Relaxed structures: R-3c Ga2O3(10-11) on F-43m BP(110)

3 cells of Ga2O3(10-11) on 5 of BP(110), with [1-10-1] along [1-1-2]; the film is strained by +4.2% and −1.1% in the plane and −0.8% along its normal. The learned potential PET-MAD placed the film on the substrate, for up to three pairs of terminations. DFT then relaxed up to 6 Å on each side of the interface, with the rest of the substrate held and the rest of the film rigid, and the same atoms of each slab alone.

The interface (70 B, 54 Ga, 81 O and 70 P atoms), relaxed in r2SCAN+rVV10:
275
Lattice="3.201 4.527 0 -9.6031 9.0539 0 0 0 53.76" pbc="T T F"
P 0.001 1.087 6.722
P -3.201 5.614 6.722
P 0.001 5.614 6.722
P -6.402 10.141 6.722
P -3.201 10.141 6.722
B -1.599 2.029 7.193
B -4.801 6.556 7.193
B -1.599 6.556 7.193
B -8.002 11.083 7.193
B -4.8 11.083 7.193
B 0 0.004 8.441
B -3.201 4.531 8.441
B 0 4.531 8.441
B -6.402 9.058 8.441
B -3.201 9.058 8.441
P -1.6 3.427 8.463
P 1.601 3.427 8.463
P -8.002 7.954 8.463
P -4.801 7.954 8.463
P -1.6 7.954 8.463
P 0.001 1.128 10.061
B -1.599 2.262 10.074
P -3.2 5.655 10.061
P 0.001 5.655 10.061
B -4.801 6.789 10.074
B -1.599 6.789 10.074
P -6.401 10.182 10.061
P -3.2 10.182 10.061
B -8.002 11.316 10.074
B -4.801 11.316 10.074
B 0 0 11.667
P -1.6 3.395 11.667
P 1.601 3.395 11.667
B -3.201 4.527 11.667
B 0 4.527 11.667
P -8.003 7.922 11.667
P -4.802 7.922 11.667
P -1.6 7.922 11.667
B -6.402 9.054 11.667
B -3.201 9.054 11.667
P 0 1.132 13.268
B -1.6 2.264 13.268
B 1.601 2.264 13.268
P -3.201 5.659 13.268
P 0 5.659 13.268
B -4.802 6.79 13.268
B -1.6 6.79 13.268
P -6.402 10.186 13.268
P -3.201 10.186 13.268
B -4.802 11.317 13.268
B 0 0 14.868
P -1.6 3.395 14.868
P 1.601 3.395 14.868
B -3.201 4.527 14.868
B 0 4.527 14.868
P -8.003 7.922 14.868
P -4.802 7.922 14.868
P -1.6 7.922 14.868
B -6.402 9.054 14.868
B -3.201 9.054 14.868
P 0 1.132 16.469
B -1.6 2.264 16.469
B 1.601 2.264 16.469
P -3.201 5.659 16.469
P 0 5.659 16.469
B -4.802 6.79 16.469
B -1.6 6.79 16.469
P -6.402 10.186 16.469
P -3.201 10.186 16.469
B -4.802 11.317 16.469
B 0 0 18.069
P -1.6 3.395 18.069
P 1.601 3.395 18.069
B -3.201 4.527 18.069
B 0 4.527 18.069
P -8.003 7.922 18.069
P -4.802 7.922 18.069
P -1.6 7.922 18.069
B -6.402 9.054 18.069
B -3.201 9.054 18.069
P 0 1.132 19.67
B -1.6 2.264 19.67
B 1.601 2.264 19.67
P -3.201 5.659 19.67
P 0 5.659 19.67
B -4.802 6.79 19.67
B -1.6 6.79 19.67
P -6.402 10.186 19.67
P -3.201 10.186 19.67
B -4.802 11.317 19.67
B 0 0 21.27
P -1.6 3.395 21.27
P 1.601 3.395 21.27
B -3.201 4.527 21.27
B 0 4.527 21.27
P -8.003 7.922 21.27
P -4.802 7.922 21.27
P -1.6 7.922 21.27
B -6.402 9.054 21.27
B -3.201 9.054 21.27
B -1.598 6.777 22.849
P 0.008 1.143 22.87
B -1.599 2.261 22.871
B 1.608 2.279 22.887
P -3.203 5.653 22.88
P 0.004 5.651 22.873
B -4.807 6.785 22.868
P -6.401 10.191 22.887
P -3.208 10.185 22.859
B -4.803 11.323 22.861
P -8.003 7.944 24.444
P -1.608 7.905 24.426
B -3.204 9.034 24.441
B 0.014 0.034 24.477
P -1.595 3.385 24.477
P 1.621 3.418 24.502
B -3.201 4.498 24.483
B 0.002 4.523 24.482
P -4.806 7.913 24.468
B -6.401 9.066 24.511
B -1.609 6.77 25.998
P -3.221 10.175 26.014
B -4.78 11.314 26.002
P 0.047 1.178 26.083
B -1.601 2.245 26.072
P -3.203 5.621 26.103
P 0.001 5.654 26.077
B -4.808 6.752 26.054
P -6.401 10.227 26.135
B 1.621 2.365 26.155
P -1.679 7.971 27.514
P -7.953 7.93 27.552
P -1.578 3.349 27.681
B -0.039 4.587 27.743
P -4.805 7.858 27.655
B -9.464 9.099 27.701
B -3.261 9.083 27.656
P 1.656 3.482 27.84
B -3.259 4.467 27.834
B -6.34 9.049 27.775
O -9.001 9.895 28.841
O -0.45 5.424 28.906
O -3.283 9.846 28.892
O -3.427 5.23 29.137
Ga -2.007 6.465 29.099
O -6.189 9.711 29.139
Ga -4.822 11.072 29.342
Ga -0.681 2.093 29.416
Ga -5.074 6.407 29.557
O 1.761 5.103 30.216
Ga -7.664 10.346 30.168
Ga 0.133 5.8 30.679
O -6.794 7.007 30.684
O 0.6 2.528 30.77
O -1.45 6.885 30.797
O -4.229 7.339 30.995
O -6.253 11.684 30.953
O -2.098 2.914 31.144
Ga 1.998 3.868 31.547
Ga -5.695 8.343 31.633
Ga -3.557 3.967 31.697
O -7.439 9.254 31.782
O -2.119 9.119 31.899
O -0.026 4.646 32.097
Ga -2.78 7.23 32.235
Ga -4.866 11.608 32.288
Ga -0.563 2.704 32.36
O -2.677 5.326 32.712
O -4.778 9.722 32.66
O -0.437 0.732 32.75
O 1.445 2.795 33.166
O -6.14 7.302 33.204
O -0.76 7.335 33.251
Ga -8.17 9.92 33.488
Ga -2.811 9.893 33.481
Ga -0.759 5.453 33.598
O -3.451 7.868 33.95
O -5.523 12.388 33.919
O -1.301 3.346 33.997
Ga -3.132 4.076 34.425
Ga 2.216 4.099 34.388
Ga -5.253 8.61 34.412
O -4.565 5.288 34.759
O 0.77 5.288 34.759
O -6.699 9.815 34.759
O 0.267 1.075 35.2
O -1.867 5.602 35.2
O -4.001 10.129 35.2
Ga -1.168 2.289 35.584
Ga -3.302 6.816 35.584
Ga -5.436 11.343 35.584
O -3.029 3.023 35.991
O -5.163 7.55 35.991
O -7.297 12.077 35.991
Ga -5.727 5.517 36.43
Ga -0.392 5.517 36.43
Ga -7.861 10.044 36.43
O -0.338 3.588 36.801
O -7.808 8.115 36.801
O -2.472 8.115 36.801
O -3.828 5.675 37.236
O 1.507 5.675 37.236
O -5.962 10.202 37.236
Ga -3.775 3.744 37.607
Ga 1.56 3.744 37.607
Ga -5.909 8.271 37.607
O 0.997 1.713 38.045
O -6.472 6.24 38.045
O -1.137 6.24 38.045
Ga -0.864 2.445 38.453
Ga -2.998 6.972 38.453
Ga -5.132 11.499 38.453
O -2.297 3.662 38.836
O -4.431 8.189 38.836
O -6.565 12.716 38.836
O 0.401 3.976 39.277
O -7.069 8.503 39.277
O -1.733 8.503 39.277
Ga -1.034 5.19 39.661
Ga -8.504 9.717 39.661
Ga -3.168 9.717 39.661
O -0.761 1.396 40.068
O -2.895 5.923 40.068
O -5.029 10.45 40.068
Ga -3.459 3.891 40.507
Ga 1.876 3.891 40.507
Ga -5.593 8.418 40.507
O -5.54 6.489 40.879
O -0.205 6.489 40.879
O -7.674 11.016 40.879
O -1.56 4.049 41.313
O -9.029 8.576 41.313
O -3.694 8.576 41.313
Ga -1.507 2.118 41.684
Ga -3.641 6.645 41.684
Ga -5.775 11.172 41.684
O -4.222 4.628 42.059
O 1.113 4.628 42.059
O -6.356 9.155 42.059
Ga -0.743 5.31 42.562
Ga -8.212 9.837 42.562
Ga -2.877 9.837 42.562
O -0.016 1.999 42.932
O -2.15 6.526 42.932
O -4.284 11.053 42.932
O -4.819 6.815 43.387
O 0.516 6.815 43.387
O -6.953 11.342 43.387
Ga 1.238 3.545 43.577
Ga -6.231 8.072 43.577
Ga -0.896 8.072 43.577
O -0.577 4.155 44.131
O -8.046 8.682 44.131
O -2.711 8.682 44.131
Ga -1.187 2.138 44.71
Ga -3.321 6.665 44.71
Ga -5.455 11.192 44.71
O -3.382 4.77 44.827
O 1.953 4.77 44.827
O -5.517 9.297 44.827
O 0.639 2.066 45.621
O -6.83 6.593 45.621
O -1.495 6.593 45.621
Ga -0.983 4.797 45.891
Ga -8.452 9.324 45.891
Ga -3.117 9.324 45.891
O -1.948 3.148 46.235
O -4.082 7.675 46.235
O -6.216 12.202 46.235
Ga -3.741 3.58 46.349
Ga 1.594 3.58 46.349
Ga -5.875 8.107 46.349
O 0.367 4.636 47.1
O -7.102 9.163 47.1
O -1.767 9.163 47.1

The strained slab of R-3c Ga2O3(10-11) alone (54 Ga and 81 O atoms), relaxed in r2SCAN+rVV10:
135
Lattice="3.201 4.527 0 -9.6031 9.0539 0 0 0 32" pbc="T T F"
O -0.963 4.064 6.945
O -8.432 8.591 6.945
O -3.097 8.591 6.946
Ga -0.889 2.434 7.691
Ga -3.023 6.961 7.691
Ga -5.157 11.488 7.691
O -3.724 5.229 7.787
O 1.611 5.229 7.787
O -5.859 9.756 7.788
Ga -0.275 5.279 8.102
Ga -7.744 9.806 8.102
Ga -2.408 9.806 8.102
O 0.867 2.303 8.425
O -6.602 6.83 8.424
O -1.267 6.83 8.425
O -1.903 2.87 9.248
O -4.037 7.397 9.249
O -6.172 11.924 9.249
Ga -3.381 4.003 9.334
Ga 1.954 4.003 9.334
Ga -5.514 8.53 9.335
O 0.104 4.574 9.876
O -7.365 9.102 9.876
O -2.03 9.101 9.876
Ga -0.485 2.672 10.457
Ga -2.618 7.199 10.457
Ga -4.753 11.727 10.457
O -0.422 0.739 10.653
O -2.557 5.266 10.653
O -4.691 9.794 10.653
O 1.386 2.767 11.127
O -6.083 7.293 11.128
O -0.748 7.293 11.127
Ga -0.671 5.402 11.479
Ga -8.14 9.93 11.479
Ga -2.805 9.929 11.479
O -1.264 3.385 11.998
O -3.398 7.912 11.998
O -5.532 12.439 11.998
Ga -3.116 4.071 12.333
Ga 2.219 4.071 12.334
Ga -5.25 8.598 12.334
O -4.546 5.289 12.725
O 0.789 5.289 12.725
O -6.681 9.816 12.725
O 0.285 1.076 13.166
O -1.849 5.603 13.166
O -3.983 10.13 13.166
Ga -1.15 2.29 13.55
Ga -3.284 6.817 13.55
Ga -5.418 11.344 13.55
O -3.01 3.024 13.957
O -5.144 7.551 13.957
O -7.278 12.078 13.957
Ga -5.708 5.518 14.396
Ga -0.373 5.518 14.396
Ga -7.842 10.045 14.396
O -0.32 3.589 14.767
O -7.789 8.116 14.767
O -2.454 8.116 14.767
O -3.809 5.676 15.202
O 1.526 5.676 15.202
O -5.943 10.203 15.202
Ga -3.756 3.745 15.573
Ga 1.579 3.745 15.573
Ga -5.89 8.272 15.573
O 1.016 1.714 16.012
O -6.453 6.241 16.012
O -1.118 6.241 16.012
Ga -0.846 2.446 16.419
Ga -2.98 6.973 16.419
Ga -5.114 11.5 16.419
O -2.279 3.663 16.802
O -4.413 8.19 16.802
O -6.547 12.717 16.802
O 0.419 3.977 17.243
O -7.05 8.504 17.243
O -1.715 8.504 17.243
Ga -1.016 5.191 17.627
Ga -8.485 9.718 17.627
Ga -3.15 9.718 17.627
O -0.742 1.397 18.034
O -2.876 5.924 18.034
O -5.01 10.451 18.034
Ga -3.44 3.892 18.473
Ga 1.895 3.892 18.473
Ga -5.574 8.418 18.473
O -5.521 6.49 18.845
O -0.186 6.49 18.845
O -7.655 11.017 18.845
O -1.542 4.05 19.279
O -9.011 8.576 19.279
O -3.675 8.576 19.279
Ga -1.488 2.119 19.651
Ga -3.622 6.646 19.651
Ga -5.756 11.172 19.651
O -4.204 4.628 20.025
O 1.131 4.628 20.025
O -6.338 9.155 20.025
Ga -0.724 5.311 20.528
Ga -8.193 9.838 20.528
Ga -2.858 9.838 20.528
O 0.002 2 20.898
O -2.132 6.527 20.898
O -4.266 11.054 20.898
O -4.8 6.816 21.353
O 0.535 6.816 21.353
O -6.934 11.342 21.353
Ga 1.256 3.546 21.543
Ga -6.213 8.073 21.543
Ga -0.878 8.073 21.543
O -0.558 4.156 22.097
O -8.027 8.683 22.097
O -2.692 8.683 22.097
Ga -1.169 2.139 22.676
Ga -3.303 6.666 22.676
Ga -5.437 11.193 22.676
O -3.364 4.771 22.793
O 1.971 4.771 22.793
O -5.498 9.298 22.793
O 0.658 2.067 23.587
O -6.811 6.594 23.587
O -1.476 6.594 23.587
Ga -0.965 4.798 23.858
Ga -8.434 9.325 23.858
Ga -3.099 9.325 23.858
O -1.929 3.149 24.201
O -4.063 7.676 24.201
O -6.197 12.203 24.201
Ga -3.722 3.58 24.315
Ga 1.613 3.581 24.315
Ga -5.856 8.107 24.315
O 0.386 4.637 25.066
O -7.083 9.164 25.066
O -1.748 9.164 25.066
